Relaxed structures: C2/m Gd3BiO3(20-1) on C2/c CaAl4O7(110)

2 cells of Gd3BiO3(20-1) on 2 of CaAl4O7(110), with [010] along [1-10]; the film is strained by +3.7% and −2.8% in the plane and +0.2% along its normal. The learned potential PET-MAD placed the film on the substrate, for up to three pairs of terminations. DFT then relaxed up to 6 Å on each side of the interface, with the rest of the substrate held and the rest of the film rigid, and the same atoms of each slab alone.

The interface (48 Al, 16 Bi, 12 Ca, 48 Gd and 132 O atoms), relaxed in r2SCAN+rVV10:
256
Lattice="-1.8391 7.5744 0 -10.882 0 0 0 0 60.48" pbc="T T F"
O -8.18 5.923 6.544
O -2.739 5.923 6.544
Al -6.741 5.222 7.025
Al -1.3 5.222 7.025
O -8.783 1.911 7.17
O -3.342 1.911 7.17
O -10.96 6.343 7.303
O -5.519 6.343 7.303
Ca -10.498 0.714 7.495
Ca -5.057 0.714 7.495
O -6.693 3.77 7.935
O -1.252 3.77 7.935
Al -9.336 6.052 7.855
Al -3.895 6.052 7.855
Al -8.315 2.975 8.383
Al -2.874 2.975 8.383
O -9.422 4.41 8.641
O -3.981 4.41 8.641
O -8.618 7.305 8.819
O -3.177 7.305 8.819
Al -10.949 3.699 9.3
Al -5.508 3.699 9.3
O -10.568 2.017 9.527
O -5.127 2.017 9.527
O -7.83 2.376 9.984
O -2.389 2.376 9.984
Al -7.275 0.711 10.155
Al -1.834 0.711 10.155
O -11.472 4.668 10.615
O -6.031 4.668 10.615
O -10.686 7.552 10.698
O -5.245 7.552 10.698
Al -9.997 1.298 11.022
Al -4.556 1.298 11.022
O -6.133 0.564 11.529
O -0.692 0.564 11.529
Al -10.789 5.973 11.528
Al -5.348 5.973 11.528
Ca -7.759 3.783 11.942
Ca -2.318 3.783 11.942
O -9.178 5.653 12.121
O -3.737 5.653 12.121
O -9.487 2.272 12.344
O -4.046 2.272 12.344
Al -8.072 6.856 12.773
Al -2.631 6.856 12.773
O -11.899 6.198 12.877
O -6.458 6.198 12.877
O -6.34 3.363 13.773
O -0.899 3.363 13.773
Al -10.167 2.705 13.877
Al -4.726 2.705 13.877
O -8.752 7.289 14.306
O -3.311 7.289 14.306
O -9.06 3.908 14.529
O -3.619 3.908 14.529
Ca -10.479 5.778 14.708
Ca -5.038 5.778 14.708
O -10.274 1.424 15.124
O -4.833 1.424 15.124
Al -7.446 3.602 15.12
Al -2.005 3.602 15.12
Al -6.401 0.691 15.631
Al -0.96 0.691 15.631
O -7.553 2.015 15.943
O -2.112 2.015 15.943
O -6.766 4.92 16.015
O -1.325 4.92 16.015
Al -9.122 1.302 16.478
Al -3.681 1.302 16.478
O -10.479 7.202 16.683
O -5.038 7.202 16.683
O -7.759 7.543 17.155
O -2.318 7.543 17.155
Al -7.277 5.869 17.36
Al -1.836 5.869 17.36
O -9.633 2.251 17.823
O -4.192 2.251 17.823
O -8.846 5.156 17.895
O -3.405 5.156 17.895
Al -9.998 6.48 18.207
Al -4.557 6.48 18.207
Al -8.953 3.569 18.718
Al -3.512 3.569 18.718
O -11.566 5.747 18.714
O -6.125 5.747 18.714
Ca -5.92 1.393 19.13
Ca -0.479 1.393 19.13
O -7.339 3.262 19.309
O -1.898 3.262 19.309
O -9.487 7.456 19.531
O -4.046 7.456 19.531
Al -11.674 4.465 19.961
Al -6.232 4.465 19.961
O -10.06 3.808 20.065
O -4.619 3.808 20.065
O -9.941 0.973 20.96
O -4.501 0.973 20.96
Al -8.328 0.315 21.064
Al -2.887 0.315 21.064
O -6.912 4.899 21.494
O -1.471 4.899 21.494
O -7.221 1.518 21.716
O -1.78 1.518 21.716
Ca -8.64 3.388 21.895
Ca -3.199 3.388 21.895
Al -11.044 1.217 22.298
Al -5.612 1.23 22.317
O -4.756 6.602 22.267
O -10.28 6.604 22.355
Al -6.325 5.884 22.737
Al -11.929 5.812 22.929
O -10.358 2.604 23.078
O -5.039 2.572 23.244
O -7.476 7.205 23.167
O -2.095 7.266 23.194
Al -9.147 6.537 23.732
Al -3.684 6.505 23.722
O -2.815 4.967 23.887
O -5.619 5.212 24.186
O -8.425 5.025 24.262
O -11.118 5.123 24.379
Al -10.823 3.379 24.525
Al -5.491 3.524 24.632
O -7.693 0.059 25.018
O -4.286 7.543 24.994
O -1.492 2.71 25.053
O -7.033 3.065 25.476
Al -2.496 4.173 25.454
Ca -6.452 6.867 25.497
O -4.104 3.47 25.733
O -9.691 2.921 25.785
Al -8.432 4.189 25.833
Al -1.673 1.18 25.977
Al -7.174 1.35 26.086
O -5.442 1.136 26.301
Ca -10.928 6.361 26.433
O -0.18 0.619 26.794
O -1.8 4.888 26.893
Al -4.322 2.269 27.011
O -8.965 5.148 27.199
Al -9.957 2.009 27.337
O -8.337 1.083 27.432
O -2.665 1.753 27.35
Bi -5.917 6.522 28.398
Bi -5.804 3.524 28.771
Gd -1.825 3.825 28.893
Gd -1.067 0.172 28.981
Gd -8.823 4.676 29.666
Gd -8 0.963 29.835
O -2.68 5.666 30.022
O -1.878 1.88 30.166
O -10.204 0.422 30.414
O -11.098 4.248 30.369
O -9.576 6.499 30.706
Gd -4.106 1.545 30.779
O -8.67 2.763 30.9
Gd -4.808 5.378 31.07
O -6.264 1.178 31.272
O -7.124 5.002 31.349
Gd -10.816 2.334 31.579
Gd -11.748 6.072 31.551
O -4.515 3.363 31.918
O -5.515 7.318 31.904
Gd -6.98 3.031 32.447
Gd -7.924 6.776 32.416
O -2.695 5.814 33.068
O -1.613 2.049 33.243
Gd -3.186 3.649 33.634
Gd -4.147 7.51 33.634
Bi -8.805 0.798 34.098
Bi -9.725 4.585 34.098
Bi -4.971 1.355 34.82
Bi -5.891 5.143 34.82
Gd -0.598 2.256 35.431
Gd -1.518 6.043 35.431
O -1.276 0.126 35.694
O -2.195 3.913 35.694
Gd -7.789 2.9 36.459
Gd -8.708 6.687 36.459
Gd -4.06 3.609 37.058
Gd -4.979 7.396 37.058
O -10.285 2.397 37.318
O -11.205 6.184 37.318
O -7.562 0.951 37.571
O -8.482 4.738 37.571
O -6.063 3.201 37.937
O -6.982 6.988 37.937
O -3.343 1.758 38.184
O -4.263 5.545 38.184
Gd -9.571 0.545 38.444
Gd -10.491 4.332 38.444
Gd -5.836 1.25 39.049
Gd -6.755 5.037 39.049
O -0.549 0.227 39.805
O -1.468 4.014 39.805
Gd -2.142 1.882 40.07
Gd -3.062 5.67 40.07
Bi -8.659 2.802 40.679
Bi -9.579 6.589 40.679
Bi -4.825 3.359 41.402
Bi -5.745 7.146 41.402
Gd -10.415 0.472 42.012
Gd -11.334 4.259 42.012
O -1.13 2.13 42.276
O -2.049 5.917 42.276
Gd -6.723 1.116 43.04
Gd -7.643 4.904 43.04
Gd -2.994 1.825 43.639
Gd -3.913 5.612 43.639
O -9.22 0.614 43.899
O -10.139 4.401 43.899
O -7.416 2.955 44.152
O -8.336 6.742 44.152
O -4.997 1.418 44.518
O -5.917 5.205 44.518
O -3.197 3.762 44.765
O -4.116 7.549 44.765
Gd -9.425 2.549 45.026
Gd -10.345 6.336 45.026
Gd -5.689 3.254 45.63
Gd -6.609 7.041 45.63
O -11.284 2.23 46.386
O -12.204 6.017 46.386
Gd -1.076 0.099 46.652
Gd -1.996 3.886 46.652
Bi -7.594 1.018 47.261
Bi -8.513 4.806 47.261
Bi -3.759 1.576 47.983
Bi -4.679 5.363 47.983
Gd -10.268 2.476 48.594
Gd -11.188 6.263 48.594
O -0.087 0.321 48.838
O -1.006 4.108 48.838
Gd -6.577 3.136 49.566
Gd -7.497 6.923 49.566
O -8.923 2.699 50.284
O -9.843 6.486 50.284
Gd -1.777 0.041 50.466
Gd -2.696 3.828 50.466
O -6.32 1.192 50.649
O -7.239 4.979 50.649
O -4.849 3.429 51.18
O -5.769 7.216 51.18
Gd -8.357 0.852 51.44
Gd -9.276 4.639 51.44
O -2.356 1.919 51.651
O -3.276 5.706 51.651
O -10.714 0.452 51.902
O -11.634 4.239 51.902
Gd -4.744 1.438 52.119
Gd -5.664 5.225 52.119
Gd -11.428 2.276 52.861
Gd -12.348 6.063 52.861
Bi -8.081 2.982 53.993
Bi -9 6.769 53.993

The strained slab of C2/m Gd3BiO3(20-1) alone (16 Bi, 48 Gd and 48 O atoms), relaxed in r2SCAN+rVV10:
112
Lattice="-1.8391 7.5744 0 -10.882 0 0 0 0 40.32" pbc="T T F"
Bi -6.189 6.701 7.127
Bi -5.585 3.531 7.18
Gd -0.926 0.135 8.219
Gd -1.821 3.972 8.22
Gd -7.894 0.94 9.018
Gd -8.683 4.731 9.011
O -1.814 1.949 9.123
O -2.673 5.738 9.233
O -10.169 0.485 9.639
O -11.081 4.255 9.63
Gd -4.143 1.573 9.664
Gd -4.988 5.375 9.851
O -8.597 2.757 10.026
O -9.511 6.538 9.994
O -6.212 1.216 10.435
O -7.11 5.013 10.525
Gd -10.735 2.365 10.823
Gd -11.656 6.133 10.817
O -4.489 3.438 10.87
O -5.455 7.349 10.876
Gd -6.89 3.032 11.618
Gd -7.826 6.854 11.618
O -1.599 2.071 12.343
O -2.55 5.855 12.332
Gd -3.198 3.69 12.66
Gd -4.131 7.502 12.662
Bi -8.79 0.826 13.196
Bi -9.71 4.613 13.196
Bi -4.956 1.383 13.919
Bi -5.876 5.17 13.919
Gd -0.583 2.283 14.529
Gd -1.503 6.07 14.529
O -1.261 0.153 14.793
O -2.18 3.941 14.793
Gd -7.774 2.927 15.557
Gd -8.693 6.715 15.557
Gd -4.045 3.636 16.156
Gd -4.964 7.423 16.156
O -10.27 2.425 16.416
O -11.19 6.212 16.416
O -7.547 0.978 16.669
O -8.467 4.766 16.669
O -6.048 3.229 17.035
O -6.967 7.016 17.035
O -3.328 1.786 17.282
O -4.248 5.573 17.282
Gd -9.556 0.572 17.543
Gd -10.476 4.359 17.543
Gd -5.821 1.277 18.147
Gd -6.74 5.064 18.147
O -0.534 0.254 18.903
O -1.453 4.041 18.903
Gd -2.127 1.91 19.169
Gd -3.046 5.697 19.169
Bi -8.644 2.829 19.778
Bi -9.564 6.616 19.778
Bi -4.81 3.387 20.5
Bi -5.73 7.174 20.5
Gd -10.4 0.499 21.111
Gd -11.319 4.287 21.111
O -1.115 2.157 21.374
O -2.034 5.944 21.374
Gd -6.708 1.144 22.139
Gd -7.628 4.931 22.139
Gd -2.979 1.852 22.738
Gd -3.898 5.64 22.738
O -9.205 0.641 22.997
O -10.124 4.428 22.997
O -7.401 2.982 23.251
O -8.321 6.769 23.251
O -4.982 1.445 23.617
O -5.902 5.232 23.617
O -2.262 0.002 23.864
O -3.182 3.789 23.864
Gd -9.41 2.576 24.124
Gd -10.329 6.363 24.124
Gd -5.674 3.281 24.729
Gd -6.594 7.068 24.729
O -11.27 2.258 25.485
O -12.189 6.045 25.485
Gd -1.061 0.126 25.75
Gd -1.981 3.913 25.75
Bi -7.579 1.046 26.359
Bi -8.498 4.833 26.359
Bi -3.744 1.603 27.082
Bi -4.664 5.39 27.082
Gd -10.254 2.503 27.692
Gd -11.173 6.29 27.692
O -10.954 0.348 27.936
O -11.873 4.136 27.936
Gd -6.562 3.163 28.665
Gd -7.482 6.951 28.665
O -8.908 2.727 29.382
O -9.828 6.514 29.382
Gd -1.762 0.068 29.565
Gd -2.681 3.855 29.565
O -6.305 1.219 29.748
O -7.224 5.006 29.748
O -4.835 3.456 30.279
O -5.754 7.243 30.279
Gd -8.341 0.879 30.539
Gd -9.261 4.666 30.539
O -2.341 1.946 30.749
O -3.261 5.733 30.749
O -10.699 0.479 31
O -11.619 4.266 31
Gd -4.729 1.466 31.217
Gd -5.649 5.253 31.217
Gd -11.413 2.303 31.96
Gd -12.333 6.09 31.96
Bi -8.066 3.01 33.092
Bi -8.985 6.797 33.092
